Relaxed structures: Cmcm BaZnOS(011) on F-43m GaAs(111)A

2 cells of BaZnOS(011) on 8 of GaAs(111)A, with [100] along [10-1]; the film is strained by +1.6% and −2.6% in the plane and +0.6% along its normal. The learned potential PET-MAD placed the film on the substrate, for up to three pairs of terminations. DFT then relaxed up to 6 Å on each side of the interface, with the rest of the substrate held and the rest of the film rigid, and the same atoms of each slab alone.

The interface (56 As, 28 Ba, 56 Ga, 28 O, 28 S and 28 Zn atoms), relaxed in r2SCAN+rVV10:
224
Lattice="7.9899 0 0 0 13.8389 0 0 0 56" pbc="T T F"
Ga 7.988 0.003 7.447
Ga 3.993 6.923 7.447
As 3.997 2.301 8.312
As 0.002 9.221 8.312
As 7.989 2.205 8.737
As 2.09 5.814 8.733
As 5.909 5.815 8.726
As 3.994 9.125 8.737
As 1.914 12.734 8.726
As 6.084 12.733 8.733
Ga 3.997 0.145 9.394
Ga 2.13 3.381 9.389
Ga 5.86 3.386 9.394
Ga 0.002 7.064 9.394
Ga 1.865 10.306 9.394
Ga 6.125 10.3 9.389
Ga 0.009 -0.001 9.955
Ga 4.004 6.918 9.955
As 1.994 3.462 11.919
As 5.996 3.461 11.923
As 0.001 6.913 11.921
As 2.001 10.381 11.923
As 5.989 10.381 11.919
As 3.996 13.832 11.921
As -0.001 -0.001 12.258
As 3.994 6.918 12.258
Ga 1.998 1.153 12.811
Ga 5.992 1.153 12.811
Ga 0 4.613 12.811
Ga 3.995 4.613 12.811
Ga 1.998 8.073 12.811
Ga 5.992 8.073 12.811
Ga 0 11.532 12.811
Ga 3.995 11.532 12.811
As 1.998 1.153 15.257
As 5.992 1.153 15.257
As 0 4.613 15.257
As 3.995 4.613 15.257
As 1.998 8.073 15.257
As 5.992 8.073 15.257
As 0 11.532 15.257
As 3.995 11.532 15.257
Ga 0 2.307 16.073
Ga 3.995 2.307 16.073
Ga 1.998 5.766 16.073
Ga 5.992 5.766 16.073
Ga 0 9.226 16.073
Ga 3.995 9.226 16.073
Ga 1.998 12.686 16.073
Ga 5.992 12.686 16.073
As 0 2.307 18.519
As 3.995 2.307 18.519
As 1.998 5.766 18.519
As 5.992 5.766 18.519
As 0 9.226 18.519
As 3.995 9.226 18.519
As 1.998 12.686 18.519
As 5.992 12.686 18.519
Ga 0 0 19.335
Ga 3.995 0 19.335
Ga 1.998 3.46 19.335
Ga 5.992 3.46 19.335
Ga 0 6.919 19.335
Ga 3.995 6.919 19.335
Ga 1.998 10.379 19.335
Ga 5.992 10.379 19.335
As 0 0 21.781
As 3.995 0 21.781
As 1.998 3.46 21.781
As 5.992 3.46 21.781
As 0 6.919 21.781
As 3.995 6.919 21.781
As 1.998 10.379 21.781
As 5.992 10.379 21.781
Ga 1.998 1.153 22.596
Ga 5.992 1.153 22.596
Ga 0 4.613 22.596
Ga 3.995 4.613 22.596
Ga 1.998 8.073 22.596
Ga 5.992 8.073 22.596
Ga 0 11.532 22.596
Ga 3.995 11.532 22.596
As 1.994 1.153 25.023
As 5.992 1.154 25.023
As 3.993 4.604 25.018
As 7.988 4.584 25.026
As 2.009 8.088 25.052
As 5.977 8.088 25.052
As 3.993 11.513 25.08
As 7.988 11.588 25.054
Ga 3.993 2.293 25.81
Ga 1.994 5.751 25.805
Ga 5.992 5.751 25.805
Ga 7.988 9.275 25.818
Ga 7.988 2.281 25.862
Ga 2.018 12.717 25.905
Ga 5.967 12.717 25.905
Ga 3.993 9.213 26.008
Ga 7.986 6.943 28.193
As 7.986 2.049 28.313
As 3.991 2.337 28.275
As 2.132 5.84 28.253
As 5.851 5.839 28.252
As 7.987 9.341 28.32
As 1.94 12.802 28.34
As 6.043 12.803 28.34
As 3.992 8.943 28.459
Ga 1.882 3.426 28.809
Ga 6.1 3.426 28.809
Ga 2.161 10.464 28.907
Ga 5.823 10.464 28.908
Ga 3.992 0.053 29.143
Zn 7.986 13.669 29.602
Ba 3.99 5.597 30.828
Ba 7.985 5.42 30.998
O 3.991 0.053 31.119
Zn 3.99 11.947 31.12
S 2.016 10.928 31.226
S 5.964 10.928 31.227
S 2.021 3.028 31.418
S 5.959 3.028 31.418
O 7.985 0.137 31.484
O 1.928 6.995 31.611
O 6.052 6.994 31.611
Zn 3.99 1.879 32.024
Zn 7.985 1.965 32.042
Ba 7.984 8.861 32.228
Ba 3.989 8.772 32.276
Ba 1.891 13.471 33.208
Ba 6.09 13.47 33.207
Zn 1.974 6.566 33.484
Zn 6.005 6.566 33.484
O 3.989 1.453 33.974
S 3.989 5.494 33.974
O 7.984 1.545 34.06
S 7.984 5.469 34.054
O 1.988 8.364 34.25
O 5.991 8.364 34.25
S 3.989 11.246 34.396
S 7.984 11.224 34.459
Ba 1.998 3.274 34.938
Ba 5.981 3.274 34.937
Zn 2.001 10.188 34.983
Zn 5.978 10.188 34.983
Zn 3.989 1.012 36.033
Zn 7.984 1.012 36.033
Ba 3.99 7.85 36.081
Ba 7.985 7.85 36.081
S 1.991 13.782 36.558
S 5.986 13.782 36.558
O 3.99 2.771 36.891
O 7.985 2.771 36.891
O 1.991 9.699 36.886
O 5.985 9.699 36.886
S 1.991 5.601 37.213
S 5.986 5.601 37.213
Zn 3.989 4.536 37.738
Zn 7.983 4.536 37.738
Ba 3.99 11.537 37.693
Ba 7.985 11.537 37.693
Zn 1.992 9.204 38.803
Zn 5.987 9.204 38.803
Ba 1.993 2.203 38.851
Ba 5.988 2.203 38.851
S 3.989 8.135 39.328
S 7.984 8.135 39.328
O 3.988 4.052 39.657
O 7.983 4.052 39.657
O 1.992 10.963 39.661
O 5.987 10.963 39.661
S 3.989 13.793 39.984
S 7.984 13.793 39.984
Ba 1.992 5.89 40.463
Ba 5.987 5.89 40.463
Zn 1.991 12.728 40.508
Zn 5.986 12.728 40.508
Zn 3.989 3.557 41.573
Zn 7.984 3.557 41.573
Ba 3.99 10.395 41.621
Ba 7.985 10.395 41.621
S 1.991 2.488 42.098
S 5.986 2.488 42.098
O 3.99 5.316 42.431
O 7.985 5.316 42.431
O 1.991 12.244 42.427
O 5.985 12.244 42.427
S 1.991 8.146 42.754
S 5.986 8.146 42.754
Ba 3.99 0.243 43.233
Ba 7.985 0.243 43.233
Zn 3.989 7.081 43.278
Zn 7.983 7.081 43.278
Zn 1.991 11.775 44.345
Zn 5.986 11.775 44.345
Ba 1.993 4.811 44.41
Ba 5.988 4.811 44.41
S 3.988 10.757 44.901
S 7.983 10.757 44.901
O 3.987 6.507 45.177
O 7.982 6.507 45.177
O 1.987 13.533 45.234
O 5.982 13.533 45.234
S 3.988 2.528 45.417
S 7.982 2.528 45.417
Zn 1.991 1.485 46.005
Zn 5.986 1.485 46.005
Ba 1.991 8.467 45.98
Ba 5.986 8.467 45.98
Zn 3.989 6.228 47.209
Zn 7.984 6.228 47.209
Ba 3.994 13.006 47.186
Ba 7.989 13.006 47.186
O 3.988 8.117 47.585
O 7.983 8.117 47.585
S 1.992 5.118 47.76
S 5.987 5.118 47.76
O 1.987 1.191 47.94
O 5.982 1.191 47.94
Ba 3.988 2.78 48.445
Ba 7.983 2.78 48.445
Zn 3.986 9.707 48.526
Zn 7.981 9.707 48.526
S 1.989 10.867 48.567
S 5.984 10.867 48.567

The strained slab of Cmcm BaZnOS(011) alone (28 Ba, 28 O, 28 S and 28 Zn atoms), relaxed in r2SCAN+rVV10:
112
Lattice="7.9899 0 0 0 13.8389 0 0 0 32" pbc="T T F"
S 1.991 11.068 7.043
S 5.985 11.068 7.043
Ba 3.988 5.316 7.211
Ba 7.983 5.316 7.211
Zn 3.988 12.222 7.17
Zn 7.983 12.222 7.17
O 1.99 6.914 7.723
O 5.985 6.914 7.723
S 1.99 2.974 7.89
S 5.985 2.974 7.89
O 3.988 13.819 8.084
O 7.983 13.819 8.084
Zn 3.988 1.872 8.457
Zn 7.983 1.872 8.457
Ba 3.988 8.919 8.486
Ba 7.983 8.919 8.486
Zn 1.99 6.609 9.659
Zn 5.985 6.609 9.659
Ba 1.991 13.476 9.689
Ba 5.985 13.476 9.689
S 3.988 5.564 10.239
S 7.983 5.564 10.239
O 1.99 8.409 10.411
O 5.985 8.409 10.411
O 3.988 1.587 10.479
O 7.982 1.587 10.479
S 3.988 11.172 10.748
S 7.983 11.172 10.748
Ba 1.99 3.287 11.251
Ba 5.985 3.287 11.251
Zn 1.99 10.162 11.317
Zn 5.985 10.162 11.317
Zn 3.988 1.011 12.378
Zn 7.983 1.011 12.378
Ba 3.989 7.849 12.425
Ba 7.984 7.849 12.425
S 1.99 13.781 12.902
S 5.985 13.781 12.902
O 3.988 2.771 13.236
O 7.983 2.771 13.236
O 1.989 9.699 13.231
O 5.984 9.699 13.231
S 1.99 5.601 13.558
S 5.985 5.601 13.558
Ba 3.988 11.537 14.038
Ba 7.983 11.537 14.038
Zn 3.987 4.535 14.083
Zn 7.982 4.535 14.083
Zn 1.99 9.204 15.148
Zn 5.985 9.204 15.148
Ba 1.992 2.203 15.195
Ba 5.986 2.203 15.195
S 3.987 8.134 15.672
S 7.982 8.134 15.672
O 3.987 4.052 16.001
O 7.981 4.052 16.001
O 1.991 10.963 16.006
O 5.986 10.963 16.006
S 3.987 13.793 16.328
S 7.982 13.793 16.328
Ba 1.991 5.89 16.808
Ba 5.986 5.89 16.808
Zn 1.99 12.727 16.853
Zn 5.985 12.727 16.853
Zn 3.988 3.557 17.918
Zn 7.983 3.557 17.918
Ba 3.989 10.395 17.965
Ba 7.984 10.395 17.965
S 1.99 2.487 18.443
S 5.985 2.487 18.443
O 3.988 5.316 18.776
O 7.983 5.316 18.776
O 1.989 12.244 18.771
O 5.984 12.244 18.771
S 1.99 8.146 19.099
S 5.985 8.146 19.099
Ba 3.988 0.243 19.578
Ba 7.983 0.243 19.578
Zn 3.987 7.08 19.623
Zn 7.982 7.08 19.623
Zn 1.99 11.775 20.69
Zn 5.984 11.775 20.69
Ba 1.992 4.81 20.755
Ba 5.987 4.81 20.755
S 3.987 10.757 21.245
S 7.982 10.757 21.245
O 3.986 6.507 21.521
O 7.981 6.507 21.521
O 1.986 13.532 21.579
O 5.981 13.532 21.579
S 3.986 2.527 21.762
S 7.981 2.527 21.762
Zn 1.989 1.484 22.35
Zn 5.984 1.484 22.35
Ba 1.99 8.466 22.325
Ba 5.985 8.466 22.325
Ba 3.992 13.006 23.53
Ba 7.987 13.006 23.53
Zn 3.987 6.228 23.553
Zn 7.982 6.228 23.553
O 3.987 8.116 23.93
O 7.981 8.116 23.93
S 1.99 5.117 24.105
S 5.985 5.117 24.105
O 1.985 1.19 24.285
O 5.98 1.19 24.285
Ba 3.987 2.78 24.79
Ba 7.981 2.78 24.79
Zn 3.985 9.706 24.87
Zn 7.979 9.706 24.87
S 1.988 10.866 24.912
S 5.983 10.866 24.912

The interface (56 As, 28 Ba, 56 Ga, 28 O, 28 S and 28 Zn atoms), relaxed in r2SCAN+rVV10:
224
Lattice="7.9899 0 0 0 13.8389 0 0 0 56" pbc="T T F"
As 4.051 2.331 7.16
As 7.944 2.33 7.162
As 5.997 5.704 7.157
As 3.949 9.249 7.162
As 0.056 9.25 7.16
As 2.002 12.624 7.157
Ga 5.997 3.459 8.237
Ga 2.002 10.379 8.237
Ga 0.418 0.232 8.259
Ga 3.59 0.231 8.256
Ga 2.004 2.982 8.256
Ga 4.413 7.151 8.259
Ga 7.585 7.151 8.256
Ga 5.999 9.901 8.256
As 2 3.481 10.665
As 5.994 3.458 10.691
As 0.018 6.909 10.669
As 3.98 6.908 10.668
As 1.999 10.378 10.691
As 5.995 10.4 10.665
As 4.013 13.829 10.669
As 7.974 13.827 10.668
Ga 1.998 1.155 11.493
Ga 5.993 1.17 11.489
Ga 4.011 4.605 11.49
Ga 7.975 4.605 11.489
Ga 1.998 8.089 11.489
Ga 5.993 8.075 11.493
Ga 0.016 11.524 11.49
Ga 3.98 11.525 11.489
As 1.998 1.153 13.947
As 5.992 1.153 13.947
As 0 4.613 13.947
As 3.995 4.613 13.947
As 1.998 8.073 13.947
As 5.992 8.073 13.947
As 0 11.532 13.947
As 3.995 11.532 13.947
Ga 0 2.307 14.762
Ga 3.995 2.307 14.762
Ga 1.998 5.766 14.762
Ga 5.992 5.766 14.762
Ga 0 9.226 14.762
Ga 3.995 9.226 14.762
Ga 1.998 12.686 14.762
Ga 5.992 12.686 14.762
As 0 2.307 17.209
As 3.995 2.307 17.209
As 1.998 5.766 17.209
As 5.992 5.766 17.209
As 0 9.226 17.209
As 3.995 9.226 17.209
As 1.998 12.686 17.209
As 5.992 12.686 17.209
Ga 0 0 18.024
Ga 3.995 0 18.024
Ga 1.998 3.46 18.024
Ga 5.992 3.46 18.024
Ga 0 6.919 18.024
Ga 3.995 6.919 18.024
Ga 1.998 10.379 18.024
Ga 5.992 10.379 18.024
As 0 0 20.471
As 3.995 0 20.471
As 1.998 3.46 20.471
As 5.992 3.46 20.471
As 0 6.919 20.471
As 3.995 6.919 20.471
As 1.998 10.379 20.471
As 5.992 10.379 20.471
Ga 1.998 1.153 21.286
Ga 5.992 1.153 21.286
Ga 0 4.613 21.286
Ga 3.995 4.613 21.286
Ga 1.998 8.073 21.286
Ga 5.992 8.073 21.286
Ga 0 11.532 21.286
Ga 3.995 11.532 21.286
As 1.998 1.153 23.732
As 5.992 1.153 23.732
As 0 4.613 23.732
As 3.995 4.613 23.732
As 1.998 8.073 23.732
As 5.992 8.073 23.732
As 0 11.532 23.732
As 3.995 11.532 23.732
Ga 1.969 5.78 24.458
Ga 6.016 5.787 24.506
Ga 5.996 12.677 24.493
Ga 0.035 2.325 24.621
Ga 3.989 2.316 24.561
Ga 3.988 9.215 24.559
Ga 7.988 9.216 24.555
Ga 2.004 12.671 24.628
As 1.865 5.939 26.837
As 0.023 9.37 26.947
As 6.107 12.615 26.918
As 6.094 5.895 26.951
As 3.948 9.263 26.966
As 4.038 2.413 27.149
As 2.044 12.596 27.145
As 0.29 2.383 27.224
Ga 6.183 3.546 27.358
Ga 4.113 13.806 27.419
Ga 3.937 6.931 27.574
Ga 5.957 10.266 27.9
Ga 0.067 13.827 27.925
Ga 0.015 7.181 27.977
Ga 2.258 3.971 28.126
Ga 2.01 10.244 28.191
As 4.027 5.684 29.656
As 6.862 13.014 29.851
S 0 7.444 30.231
Zn 5.914 10.376 30.215
Zn 1.562 9.311 30.386
Ba 1.578 1.836 31.05
Ba 5.537 2.012 31.043
S 3.574 7.311 31.103
O 7.609 3.434 31.719
O 3.488 3.414 31.781
S 3.585 13.327 31.879
O 1.603 10.223 32.033
O 5.676 10.42 32.013
S 7.652 13.342 32.024
Ba 1.548 5.325 32.392
Zn 1.705 12.116 32.459
Ba 5.618 5.39 32.554
Zn 5.517 12.283 32.586
Zn 7.596 3.035 33.637
Ba 3.643 9.812 33.556
Ba 7.625 9.909 33.635
Zn 3.575 3.034 33.675
S 1.58 1.97 34.213
S 5.599 1.977 34.178
O 7.592 4.838 34.426
O 3.659 4.825 34.457
O 1.602 11.826 34.451
O 5.605 11.87 34.492
S 1.615 7.6 34.702
S 5.625 7.635 34.752
Ba 3.589 13.57 35.243
Zn 3.61 6.586 35.301
Zn 7.619 6.591 35.314
Ba 7.601 13.579 35.306
Ba 1.613 4.269 36.41
Ba 5.608 4.269 36.41
Zn 1.612 11.271 36.363
Zn 5.607 11.271 36.363
S 3.609 10.201 36.888
S 7.604 10.201 36.888
O 3.608 6.119 37.216
O 7.603 6.119 37.216
O 1.613 13.03 37.221
O 5.608 13.03 37.221
S 3.609 2.021 37.544
S 7.604 2.021 37.544
Ba 1.612 7.957 38.023
Ba 5.607 7.957 38.023
Zn 1.611 0.955 38.068
Zn 5.606 0.955 38.068
Zn 3.61 5.624 39.133
Zn 7.604 5.624 39.133
Ba 3.611 12.461 39.181
Ba 7.606 12.461 39.181
S 1.611 4.554 39.658
S 5.606 4.554 39.658
O 1.611 0.472 39.986
O 5.606 0.472 39.986
O 3.61 7.383 39.991
O 7.605 7.383 39.991
S 1.612 10.213 40.314
S 5.607 10.213 40.314
Ba 3.61 2.31 40.793
Ba 7.605 2.31 40.793
Zn 3.609 9.147 40.838
Zn 7.604 9.147 40.838
Zn 1.612 13.816 41.903
Zn 5.607 13.816 41.903
Ba 1.613 6.815 41.951
Ba 5.608 6.815 41.951
S 3.609 12.746 42.428
S 7.604 12.746 42.428
O 1.613 1.736 42.761
O 5.608 1.736 42.761
O 3.608 8.664 42.757
O 7.603 8.664 42.757
S 3.609 4.566 43.084
S 7.604 4.566 43.084
Zn 1.611 3.5 43.608
Zn 5.606 3.5 43.608
Ba 1.612 10.502 43.563
Ba 5.607 10.502 43.563
Ba 3.611 1.23 44.74
Ba 7.606 1.23 44.74
Zn 3.609 8.195 44.675
Zn 7.604 8.195 44.675
S 1.611 7.177 45.231
S 5.606 7.177 45.231
O 1.61 2.927 45.507
O 5.605 2.927 45.507
O 3.605 9.953 45.564
O 7.6 9.953 45.564
S 1.61 12.786 45.747
S 5.605 12.786 45.747
Ba 3.609 4.886 46.31
Ba 7.604 4.886 46.31
Zn 3.608 11.743 46.335
Zn 7.603 11.743 46.335
Zn 1.612 2.648 47.538
Zn 5.606 2.648 47.538
Ba 1.616 9.426 47.515
Ba 5.611 9.426 47.515
O 1.611 4.536 47.915
O 5.606 4.536 47.915
S 3.61 1.537 48.09
S 7.605 1.537 48.09
O 3.605 11.449 48.27
O 7.6 11.449 48.27
Ba 1.611 13.039 48.775
Ba 5.606 13.039 48.775
Zn 1.609 6.126 48.856
Zn 5.604 6.126 48.856
S 3.607 7.286 48.898
S 7.602 7.286 48.898
